Relaxed crystal structures

LiIn5Te8 (P-42m), relaxed in r2SCAN+rVV10:
{"group": "P-42m", "cell": {"a": 6.228, "c": 12.605}, "sites": [["Li", "1a", 0, 0, 0], ["In", "1b", 0.5, 0.5, 0.5], ["In", "4m", 0, 0.5, 0.2435], ["Te", "4n", 0.2239, 0.2239, 0.3872], ["Te", "4n", 0.2682, 0.2682, 0.8882]]}
